Relaxed structures from a DFT study of these cases:
- an O vacancy near the interface of amorphous Al2O3 on amorphous In3GaZn2O8
- an O vacancy with added H near the interface of amorphous Al2O3 on amorphous In3GaZn2O8

They can include metastable forms and reference structures, such as a clean host or a free molecule. Learned potentials proposed many of the starting structures, and made any amorphous part.

A periodic cell (Al52Ga10HIn30O157Zn20, charge +3), relaxed in r2SCAN:
270
Lattice="11 0 0 0 11 0 0 0 26.1985" pbc="T T T"
O 0.33 10.047 0.219
O 7.537 9.456 0.265
In 8.218 3.507 0.407
O 5.424 7.106 0.378
In 2.547 3.71 0.617
Zn 3.618 0.309 0.739
Zn 6.926 0.233 0.776
O 9.177 5.191 0.97
Ga 5.697 5.263 0.981
O 6.02 3.218 1.112
In 3.427 7.424 1.115
In 9.399 9.1 1.095
O 1.299 7.712 1.169
O 3.835 5.187 1.397
In 0.066 6.005 1.422
Zn 0.056 2.398 1.626
O 9.191 2.224 1.689
O 3.275 9.651 1.718
O 3.304 2.015 1.875
Zn 1.342 9.711 1.96
O 1.029 3.962 2.27
O 5.851 0.114 2.4
O 9.442 7.47 2.405
O 0.872 0.774 2.563
O 8.86 10.518 2.577
O 6.492 5.693 2.676
Zn 8.428 5.726 2.692
In 5.348 2.124 2.751
O 3.97 7.239 3.152
Ga 2.354 1.536 3.446
Zn 4.123 5.16 3.393
Ga 10.331 0.09 3.514
Zn 8.888 2.724 3.514
In 4.29 9.462 3.542
O 0.567 6.496 3.624
O 0.232 9.424 3.618
O 7.173 1.969 3.91
O 9.427 4.513 3.991
Ga 10.19 7.722 4.109
In 7.268 10.705 4.119
O 4.71 3.499 4.183
O 6.15 8.935 4.207
O 3.56 0.369 4.256
In 0.639 4.422 4.316
Zn 2.322 7.101 4.257
In 6.383 6.89 4.54
O 10.059 1.509 4.614
O 2.657 5.275 4.813
O 1.779 2.563 4.872
O 8.518 7.123 4.998
O 2.954 8.698 5.182
Zn 1.185 9.465 5.335
In 6.335 2.87 5.6
O 8.836 10.171 5.564
O 6.829 4.983 5.665
O 10.831 8.098 5.898
Zn 4.32 0.519 6.013
O 6.36 0.517 5.975
In 8.939 5.025 6.027
In 3.162 3.855 6.144
O 0.081 4.809 6.326
O 5.176 6.937 6.273
In 9.145 1.046 6.463
Zn 1.186 1.544 6.476
O 4.546 2.381 6.624
O 8.163 2.967 6.752
In 8.847 8.413 6.802
O 1.279 10.621 6.818
Zn 0.374 6.557 7.046
In 3.859 8.249 7.072
Zn 5.845 5.459 7.303
O 10.665 1.752 7.607
O 9.341 6.455 7.643
O 4.303 10.313 7.591
O 2.126 2.826 7.698
O 1.755 7.771 7.859
O 7.158 8.786 7.975
In 6.417 10.793 7.987
O 4.17 4.713 8.101
Ga 0.883 9.477 8.167
O 8.327 0.582 8.395
In 4 2.565 8.695
In 7.779 2.783 8.835
O 10.14 9.206 8.819
O 6.824 4.854 8.948
O 5.939 1.71 8.962
In 0.397 3.022 9.008
Zn 8.652 5.617 9.235
O 4.338 8.011 9.184
O 9.485 3.87 9.666
In 3.857 10.123 9.739
Zn 2.272 7.523 9.783
In 6.525 8.099 9.815
O 1.747 9.723 9.795
In 9.299 0.073 10.133
O 3.229 1.132 10.057
In 4.828 5.246 10.053
O 5.98 10.122 10.239
Ga 10.133 8.06 10.342
O 1.81 3.684 10.383
O 8.484 7.185 10.442
O 10.799 1.442 10.515
O 0.525 6.918 10.592
Zn 1.44 0.459 10.691
O 4.648 3.287 10.738
O 7.988 1.71 10.905
Zn 6.037 1.89 10.977
O 3.203 6.338 11.043
O 5.993 6.561 11.232
Ga 3.002 2.687 11.527
O 9.815 9.507 11.551
In 9.403 2.979 11.741
In 1.462 5.295 11.727
O 3.615 9.497 11.903
Zn 7.839 6.352 12.18
Zn 5.46 10.351 12.19
In 4.444 7.504 12.347
O 2.078 1.273 12.376
O 10.831 4.229 12.507
O 7.951 4.452 12.641
O 5.382 1.191 12.691
O 3.002 4.086 12.758
O 6.103 8.724 12.876
Ga 9.879 8.88 13.313
O 9.992 1.608 13.451
O 8.583 7.548 13.578
In 2.42 9.505 13.612
Ga 0.838 1.446 13.682
O 0.609 8.316 13.666
O 3.305 7.554 14.026
Al 0.057 4.25 14.236
Ga 6.14 1.371 14.294
O 1.205 5.564 14.28
Al 7.919 4.194 14.359
Zn 3.141 4.638 14.472
In 7.097 8.748 14.64
O 1.223 10.913 14.613
O 7.505 2.497 14.7
O 1.038 2.901 14.786
O 9.334 9.897 14.825
Al 0.842 7.125 14.965
O 9.531 4.574 15.101
O 6.468 10.758 15.099
In 9.223 1.092 15.329
O 7.215 5.56 15.311
O 3.126 9.475 15.682
O 4 5.789 15.846
O 10.278 7.304 15.807
H 4.149 1.11 15.908
Al 3.642 7.704 15.869
O 5.614 7.693 15.918
O 4.99 1.608 16.012
Al 8.853 6.241 15.986
Al 5.715 5.848 16.331
O 1.935 7.043 16.322
Al 9.787 8.967 16.328
Al 1.831 10.523 16.304
O 2.934 3.649 16.366
Al 1.267 2.679 16.611
O 8.109 8.213 16.593
O 10.46 2.142 16.732
O 2.181 1.166 16.833
Al 2.267 5.337 16.81
Al 6.322 0.215 16.887
O 8.139 0.325 16.966
O 0.634 4.421 17.048
O 0.29 9.74 16.963
Al 4.415 3.036 17.12
O 5.737 4.167 17.135
Al 9.858 3.772 17.322
O 8.906 5.329 17.505
Al 6.493 8.18 17.512
O 5.537 9.788 17.494
O 8.156 3.023 17.614
O 6.563 6.348 17.928
O 3.895 7.736 17.91
Al 7.298 4.529 18.016
O 2.588 10.249 18.197
Al 8.07 1.456 18.338
Al 4.085 9.39 18.412
O 6.349 1.094 18.545
O 2.555 5.354 18.539
O 4.04 2.191 18.567
O 1.393 2.608 18.73
Al 0.856 9.612 18.714
Al 2.503 1.126 18.782
Al 2.802 6.995 19.11
O 10.183 3.549 19.154
Al 1.111 4.407 19.163
O 1.378 8.01 19.256
O 6.791 8.441 19.25
O 10.171 9.112 19.282
O 0.78 0.266 19.514
O 9.273 0.97 19.503
Al 10.855 1.907 19.524
O 0.043 5.783 19.491
Al 7.2 6.739 19.704
O 7.514 4.722 19.796
Al 5.086 1.554 19.9
Al 9.43 5.057 19.971
Al 10.648 7.456 19.951
O 8.906 6.815 20.054
O 4.491 9.368 20.147
Al 9.419 10.348 20.261
O 3.386 0.787 20.412
Al 6.279 9.663 20.477
O 3.492 6.737 20.719
O 5.916 2.83 20.935
O 1.814 4.28 20.923
O 5.974 6.314 20.91
O 7.948 9.973 21.021
O 5.862 0.377 21.074
O 0.398 1.936 21.248
Al 6.158 4.573 21.302
Al 0.858 0.22 21.465
O 1.886 9.782 21.466
Al 3.612 10.27 21.458
O 9.829 4.635 21.642
Al 2.897 5.432 21.717
O 0.07 7.434 21.678
Al 4.886 7.434 21.799
O 10.305 10.468 21.756
Al 1.315 3.085 22.121
O 6.133 8.729 22.064
Al 6.574 1.637 22.218
O 4.342 4.529 22.255
Al 1.611 8.153 22.409
Al 0.059 5.762 22.557
O 3.517 8.456 22.605
O 8.191 2.304 22.679
Al 7.576 9.538 22.688
O 7.164 4.83 22.815
O 1.844 6.312 22.827
O 2.708 2.374 22.981
Al 8.814 4.116 23.004
O 4.016 10.956 23.148
O 0.99 0.405 23.38
O 0.613 4.057 23.358
Al 10.419 10.009 23.446
O 7.029 0.071 23.487
Al 4.127 3.282 23.474
O 8.973 8.889 23.526
O 5.565 2.258 23.626
O 5.043 6.71 23.571
Al 2.636 0.802 23.811
O 9.736 5.854 23.784
O 0.708 8.82 23.885
Al 6.461 5.806 24.133
Al 4.07 8.058 24.236
Al 8.578 1.546 24.26
Al 5.408 10.898 24.28
Al 9.187 7.352 24.453
O 9.837 0.336 24.588
O 9.342 3.334 24.625
O 7.46 7.131 24.8
O 5.333 9.19 24.823
Al 0.064 3.825 24.993
O 3.981 3.345 25.251
Al 0.54 0.576 25.375
O 2.758 7.998 25.353
O 2.361 0.501 25.485
Al 5.672 2.594 25.549
O 6.421 4.625 25.455
O 7.439 1.792 25.616
Al 0.963 8.387 25.641
O 5.174 0.78 25.811
O 10.217 7.735 25.821
Al 6.492 8.25 25.802
O 0.528 2.309 25.867
O 0.99 4.951 25.978

A periodic cell (Al52Ga10HIn30O157Zn20, charge +3), relaxed in r2SCAN:
270
Lattice="11 0 0 0 11 0 0 0 26.1985" pbc="T T T"
O 0.318 10.048 0.214
O 7.527 9.461 0.263
In 8.216 3.519 0.379
O 5.424 7.111 0.388
In 2.535 3.708 0.611
Zn 3.607 0.306 0.728
Zn 6.92 0.24 0.765
O 9.168 5.192 0.983
Ga 5.691 5.266 0.978
O 6.009 3.226 1.11
In 3.419 7.421 1.108
In 9.394 9.101 1.073
O 1.29 7.715 1.169
O 3.825 5.187 1.395
In 0.055 6.008 1.412
Zn 0.044 2.399 1.614
O 9.179 2.229 1.669
O 3.267 9.648 1.711
O 3.3 2.013 1.874
Zn 1.333 9.71 1.949
O 1.025 3.952 2.275
O 5.842 0.112 2.399
O 9.432 7.476 2.396
O 0.862 0.769 2.548
O 8.853 10.517 2.56
In 5.342 2.128 2.739
O 6.481 5.686 2.683
Zn 8.418 5.729 2.697
O 3.957 7.235 3.153
Ga 2.341 1.528 3.432
Zn 4.103 5.153 3.382
Ga 10.322 0.087 3.498
Zn 8.878 2.731 3.486
In 4.28 9.453 3.532
O 0.551 6.485 3.625
O 0.227 9.421 3.618
O 7.167 1.972 3.896
O 9.419 4.509 4.003
Ga 10.182 7.721 4.095
In 7.261 10.694 4.092
O 4.691 3.494 4.189
Zn 2.304 7.092 4.246
O 6.135 8.929 4.21
O 3.526 0.346 4.253
In 0.625 4.41 4.322
In 6.362 6.881 4.535
O 10.054 1.517 4.584
O 2.638 5.267 4.813
O 1.778 2.549 4.87
O 8.506 7.109 4.985
O 2.935 8.685 5.182
Zn 1.169 9.461 5.335
O 8.84 10.168 5.533
In 6.334 2.859 5.589
O 6.816 4.971 5.656
O 6.352 0.507 5.947
O 10.816 8.084 5.895
Zn 4.314 0.491 5.99
In 8.922 5.011 6.036
In 3.182 3.83 6.111
O 5.17 6.925 6.282
In 9.136 1.052 6.422
O 0.068 4.78 6.354
Zn 1.199 1.517 6.462
O 4.551 2.346 6.615
O 8.148 2.962 6.756
In 8.832 8.397 6.761
O 1.271 10.6 6.835
Zn 0.344 6.541 7.045
In 3.836 8.236 7.059
Zn 5.851 5.442 7.3
O 10.661 1.77 7.551
O 4.298 10.303 7.587
O 2.142 2.818 7.689
O 9.311 6.44 7.657
O 1.724 7.741 7.862
O 7.143 8.79 7.906
In 6.406 10.792 7.954
O 4.17 4.676 8.072
Ga 0.878 9.452 8.177
O 8.318 0.572 8.345
In 4.019 2.516 8.672
In 7.791 2.774 8.847
O 10.132 9.191 8.84
In 0.4 3.082 8.903
O 6.823 4.83 8.947
O 5.954 1.689 8.983
O 4.312 7.989 9.157
Zn 8.641 5.606 9.279
O 9.506 3.845 9.675
In 6.47 8.062 9.702
Zn 2.209 7.49 9.782
O 1.758 9.662 9.806
In 3.869 10.101 9.751
O 3.212 1.105 10.021
In 4.771 5.215 10.02
In 9.272 10.972 10.047
O 5.998 10.081 10.223
O 10.817 1.332 10.386
O 8.425 7.227 10.428
Ga 10.101 8.051 10.381
O 1.655 3.674 10.464
O 0.464 6.886 10.627
Zn 1.464 0.404 10.692
O 4.612 3.26 10.721
O 8.024 1.681 10.884
Zn 6.033 1.827 10.987
O 3.134 6.298 11.013
O 5.921 6.551 11.148
Ga 2.96 2.706 11.501
In 9.687 2.648 11.645
O 9.823 9.522 11.562
In 1.382 5.311 11.821
O 3.658 9.491 11.915
Zn 7.612 6.813 12.242
Zn 5.546 10.272 12.214
O 2.065 1.286 12.342
In 4.387 7.463 12.296
O 10.593 4.248 12.557
H 9.002 4.892 12.607
O 5.44 1.12 12.682
O 2.981 4.097 12.75
O 8.035 4.877 12.816
O 6.156 8.563 12.826
O 10.104 1.498 13.434
Ga 9.925 9 13.362
O 8.607 7.712 13.636
Ga 0.937 1.408 13.75
O 0.621 8.345 13.702
In 2.48 9.473 13.654
O 3.333 7.532 14.011
O 1.095 5.592 14.138
Al 0.024 4.216 14.281
Ga 6.08 1.407 14.351
O 7.554 2.537 14.495
Al 7.955 4.251 14.501
Zn 3.108 4.42 14.525
O 1.334 10.895 14.64
In 7.063 8.782 14.668
O 1.11 2.923 14.768
O 9.411 9.979 14.886
Al 0.794 7.104 14.973
O 6.501 10.73 15.029
O 9.562 4.387 15.248
In 9.19 1.144 15.315
O 7.265 5.609 15.437
O 3.152 9.416 15.717
O 4.011 5.774 15.845
O 10.257 7.323 15.858
Al 3.644 7.665 15.862
O 5.629 7.696 15.939
O 5.268 1.659 16.03
Al 8.745 6.458 16.247
O 1.935 6.982 16.28
Al 1.91 10.522 16.344
O 2.993 3.612 16.361
Al 5.701 5.856 16.401
Al 9.834 9.028 16.36
Al 1.279 2.68 16.641
O 10.475 2.149 16.704
O 8.134 8.239 16.658
Al 6.247 0.303 16.837
Al 2.343 5.315 16.831
O 8.087 0.376 16.927
O 2.126 1.166 16.886
Al 4.511 2.913 17.043
O 0.684 4.43 17.007
O 0.346 9.743 16.976
Al 9.859 3.804 17.231
O 5.716 4.205 17.207
Al 6.476 8.231 17.542
O 5.546 9.821 17.48
O 8.151 3.044 17.573
O 8.925 5.357 17.602
O 3.907 7.735 17.916
O 6.596 6.392 17.953
Al 7.29 4.522 18.051
O 2.607 10.256 18.209
Al 8.056 1.473 18.318
Al 4.1 9.402 18.396
O 4.06 2.163 18.535
O 6.367 1.077 18.615
O 2.567 5.367 18.558
O 1.406 2.641 18.738
Al 0.875 9.634 18.724
Al 2.513 1.151 18.769
O 10.192 3.571 19.106
Al 2.808 7.01 19.124
Al 1.112 4.427 19.164
O 1.387 8.03 19.266
O 6.79 8.477 19.273
O 10.171 9.132 19.267
O 0.786 0.286 19.51
O 9.283 0.989 19.466
Al 10.856 1.933 19.501
O 0.053 5.81 19.482
Al 7.203 6.774 19.725
O 7.508 4.727 19.82
Al 5.082 1.571 19.898
Al 9.435 5.073 19.926
Al 10.653 7.477 19.949
O 8.911 6.837 20.052
O 4.49 9.401 20.138
Al 9.417 10.377 20.243
O 3.363 0.835 20.424
Al 6.27 9.711 20.479
O 3.498 6.756 20.729
O 5.903 2.848 20.942
O 1.809 4.304 20.929
O 5.978 6.335 20.923
O 7.939 10.042 21.02
O 5.803 0.391 21.125
O 0.387 1.955 21.237
Al 6.166 4.589 21.296
Al 0.863 0.241 21.443
Al 3.627 10.326 21.446
O 1.902 9.809 21.472
O 9.828 4.65 21.612
Al 2.898 5.449 21.723
O 0.075 7.456 21.674
O 10.313 10.477 21.735
Al 4.889 7.458 21.806
Al 1.309 3.098 22.112
O 6.139 8.755 22.062
Al 6.554 1.663 22.22
O 4.337 4.545 22.266
Al 1.621 8.172 22.404
Al 0.057 5.775 22.536
O 3.518 8.463 22.613
O 8.182 2.311 22.669
Al 7.581 9.566 22.68
O 7.167 4.836 22.814
O 1.839 6.327 22.829
O 2.696 2.387 22.988
Al 8.82 4.123 22.98
O 4.006 10.967 23.162
O 0.601 4.067 23.348
O 0.973 0.42 23.38
Al 10.427 10.025 23.426
O 7.035 0.086 23.508
Al 4.116 3.295 23.475
O 8.976 8.902 23.509
O 5.556 2.274 23.634
O 5.051 6.724 23.579
Al 2.621 0.81 23.811
O 9.733 5.864 23.764
O 0.711 8.835 23.881
Al 6.467 5.812 24.129
Al 8.552 1.534 24.245
Al 4.065 8.064 24.238
Al 5.402 10.902 24.283
Al 9.187 7.363 24.431
O 9.824 0.338 24.582
O 9.333 3.342 24.613
O 7.463 7.139 24.799
O 5.323 9.198 24.832
Al 0.055 3.828 24.98
O 3.973 3.354 25.255
Al 0.525 0.581 25.364
O 2.751 7.995 25.355
O 2.346 0.505 25.486
Al 5.662 2.599 25.547
O 6.421 4.636 25.456
O 7.428 1.8 25.614
Al 0.957 8.39 25.631
O 5.167 0.786 25.815
O 10.215 7.732 25.808
Al 6.487 8.252 25.797
O 0.519 2.315 25.859
O 0.977 4.95 25.978

A periodic cell (Al52Ga10HIn30O157Zn20, charge +1), relaxed in r2SCAN:
270
Lattice="11 0 0 0 11 0 0 0 26.1985" pbc="T T T"
O 7.537 9.479 0.243
O 0.333 10.068 0.206
In 8.231 3.526 0.407
In 2.555 3.752 0.641
O 5.536 7.165 0.608
Zn 6.933 0.24 0.81
Zn 3.593 0.342 0.771
O 9.221 5.191 1.011
Ga 5.729 5.28 1.043
O 5.979 3.198 1.149
In 3.465 7.462 1.098
In 9.392 9.109 1.081
O 1.314 7.731 1.154
O 3.852 5.224 1.414
In 0.09 6.028 1.427
Zn 0.048 2.436 1.623
O 9.181 2.247 1.713
O 3.27 9.677 1.737
O 3.293 2.043 1.908
Zn 1.334 9.712 1.955
O 1.035 3.995 2.273
O 5.85 0.121 2.431
O 9.447 7.499 2.418
O 0.862 0.799 2.553
O 8.855 10.524 2.572
Zn 8.452 5.742 2.714
In 5.333 2.13 2.794
O 6.519 5.642 2.756
O 3.936 7.268 3.165
Zn 4.121 5.194 3.41
Ga 10.33 0.104 3.499
Ga 2.338 1.544 3.463
Zn 8.873 2.741 3.536
O 0.569 6.524 3.635
O 0.247 9.449 3.637
In 4.281 9.462 3.571
O 7.164 1.979 3.943
O 9.44 4.52 4.018
Ga 10.191 7.75 4.13
In 7.263 10.706 4.143
O 4.705 3.532 4.209
O 6.153 8.93 4.204
O 3.543 0.377 4.275
In 0.645 4.447 4.327
Zn 2.317 7.132 4.297
O 10.05 1.51 4.607
In 6.402 6.897 4.575
O 2.656 5.299 4.826
O 1.77 2.583 4.878
O 8.532 7.139 5.022
O 2.964 8.717 5.238
Zn 1.192 9.486 5.373
In 6.325 2.887 5.63
O 8.834 10.165 5.575
O 6.837 5.006 5.69
O 10.838 8.118 5.917
Zn 4.31 0.508 6.043
O 6.341 0.492 5.985
In 8.951 5.027 6.054
In 3.167 3.882 6.16
O 0.099 4.841 6.334
O 5.193 6.983 6.316
In 9.155 1.052 6.461
Zn 1.195 1.572 6.499
O 4.53 2.38 6.617
O 8.161 2.972 6.741
In 8.849 8.426 6.851
O 1.251 10.648 6.859
Zn 0.388 6.584 7.065
In 3.891 8.287 7.158
Zn 5.861 5.497 7.331
O 10.652 1.851 7.571
O 4.285 10.337 7.637
O 2.127 2.854 7.705
O 9.364 6.463 7.657
O 1.784 7.783 7.889
In 6.416 10.771 8.01
O 4.172 4.731 8.08
O 7.191 8.767 8.081
Ga 0.937 9.496 8.223
O 8.338 0.573 8.36
In 3.995 2.566 8.695
In 7.774 2.781 8.836
O 10.178 9.211 8.835
O 5.936 1.734 8.92
O 6.834 4.82 8.923
In 0.39 3.061 9.023
Zn 8.624 5.625 9.227
O 4.367 8.093 9.302
O 9.467 3.881 9.66
Zn 2.291 7.53 9.818
O 1.797 9.705 9.86
In 3.932 10.179 9.891
O 3.187 1.149 10.031
In 6.568 8.23 10.028
In 9.273 0.057 10.118
In 4.829 5.202 10.052
O 6.052 10.29 10.217
O 1.782 3.763 10.378
O 8.511 7.187 10.441
Ga 10.155 8.063 10.356
O 10.787 1.424 10.465
O 0.542 6.939 10.635
Zn 1.427 0.465 10.68
O 4.619 3.254 10.73
O 7.983 1.681 10.842
Zn 5.987 1.659 10.93
O 3.21 6.321 11.044
O 6.02 6.457 11.191
Ga 2.949 2.751 11.517
O 9.812 9.513 11.55
In 9.377 2.913 11.714
In 1.44 5.339 11.837
O 3.757 9.609 12.029
Zn 7.861 6.284 12.102
O 2.042 1.304 12.347
In 4.467 7.519 12.258
O 10.812 4.091 12.475
O 6.283 8.601 12.541
O 7.937 4.404 12.627
O 5.503 1.28 12.746
O 2.876 4.079 12.813
Zn 5.587 10.398 12.781
Ga 9.905 8.891 13.303
O 9.94 1.501 13.414
O 8.694 7.459 13.516
In 2.455 9.529 13.635
Ga 0.804 1.461 13.651
O 0.635 8.387 13.705
O 1.03 5.679 14.034
O 3.41 7.597 13.981
Ga 5.454 2.405 14.187
Al 0.046 4.275 14.192
Al 7.96 4.328 14.341
Zn 3.867 4.203 14.381
In 7.082 8.415 14.489
O 1.254 10.955 14.606
O 6.36 10.326 14.665
O 0.955 2.898 14.776
O 9.379 9.844 14.845
O 7.53 2.661 14.915
Al 0.828 7.114 14.932
O 9.546 4.653 15.084
In 9.206 0.971 15.28
O 7.236 5.628 15.327
O 3.071 9.409 15.711
O 4.036 5.711 15.794
Al 3.651 7.642 15.813
H 7.363 2.706 15.889
O 10.319 7.258 15.865
O 5.621 7.63 15.902
O 5.228 1.528 15.961
Al 8.885 6.215 16.075
Al 6.122 0.022 16.23
O 1.968 6.916 16.232
O 2.97 3.507 16.346
Al 9.807 8.907 16.323
Al 1.821 10.523 16.289
Al 5.715 5.803 16.371
Al 1.231 2.649 16.557
O 8.151 8.119 16.588
O 10.372 2.086 16.691
Al 2.382 5.205 16.669
O 7.823 0.349 16.77
O 2.048 1.134 16.903
Al 4.49 2.81 16.988
O 0.623 4.342 17.036
O 0.276 9.739 16.952
O 5.707 4.13 17.175
Al 9.803 3.651 17.365
O 5.528 9.797 17.357
O 8.841 5.186 17.528
Al 6.525 8.208 17.462
O 7.984 2.872 17.711
O 3.883 7.74 17.841
O 6.554 6.357 17.954
Al 7.226 4.452 18.106
O 2.594 10.241 18.221
Al 7.882 1.225 18.33
Al 4.103 9.4 18.323
O 2.553 5.317 18.427
O 4.161 2.024 18.5
Al 2.501 1.12 18.749
Al 0.834 9.623 18.689
O 1.391 2.599 18.779
Al 2.714 6.977 18.932
O 6.438 0.609 19.145
Al 1.122 4.401 19.086
O 1.312 7.992 19.145
O 10.122 3.494 19.161
O 6.827 8.534 19.205
O 9.3 0.888 19.336
O 10.138 9.102 19.268
O 0.016 5.75 19.439
O 0.78 0.237 19.536
Al 10.845 1.876 19.524
Al 7.184 6.806 19.689
O 7.469 4.73 19.857
Al 10.642 7.439 19.902
Al 5.041 1.546 19.996
Al 9.406 5.037 19.955
O 8.897 6.808 20.014
O 4.52 9.369 20.116
Al 6.355 9.993 20.274
Al 9.452 10.365 20.257
O 3.298 0.886 20.441
O 3.409 6.8 20.542
O 1.823 4.327 20.889
O 5.902 6.396 20.858
O 5.889 2.838 20.974
O 7.942 10.227 21.055
O 0.409 1.931 21.256
Al 6.099 4.641 21.324
Al 4.804 7.774 21.295
O 5.54 0.366 21.377
Al 0.938 0.218 21.46
O 2.03 9.819 21.519
Al 3.758 10.465 21.493
O 9.811 4.646 21.631
Al 2.919 5.517 21.641
O 0.113 7.441 21.616
O 10.386 10.436 21.726
O 6.154 8.789 21.94
Al 1.342 3.116 22.085
O 4.334 4.587 22.2
Al 6.484 1.676 22.314
Al 1.66 8.173 22.382
Al 0.077 5.774 22.529
O 3.602 8.314 22.568
Al 7.522 9.59 22.649
O 8.144 2.298 22.69
O 7.149 4.865 22.823
O 1.861 6.327 22.796
O 2.731 2.433 23.003
Al 8.784 4.102 22.973
O 0.614 4.069 23.331
O 3.947 10.923 23.296
O 0.995 0.433 23.413
Al 10.418 10.018 23.424
Al 4.114 3.412 23.513
O 8.945 8.917 23.466
O 6.985 0.091 23.552
O 5.554 2.392 23.687
O 9.781 5.9 23.768
Al 2.623 0.877 23.877
O 0.707 8.819 23.854
O 4.959 6.446 24.05
Al 6.507 5.771 24.228
Al 4.098 7.915 24.203
Al 8.536 1.533 24.269
Al 9.203 7.393 24.418
Al 5.376 10.806 24.352
O 9.812 0.336 24.567
O 9.316 3.365 24.599
O 7.506 7.125 24.835
O 5.344 9.1 24.811
Al 0.045 3.86 24.966
O 3.98 3.395 25.296
O 2.774 8.047 25.339
Al 0.506 0.61 25.37
O 2.322 0.623 25.553
Al 5.658 2.588 25.591
O 6.556 4.613 25.569
Al 0.979 8.41 25.62
O 7.435 1.79 25.652
O 5.161 0.766 25.834
O 10.222 7.775 25.8
Al 6.508 8.22 25.825
O 0.434 2.339 25.859
O 0.994 4.962 25.968
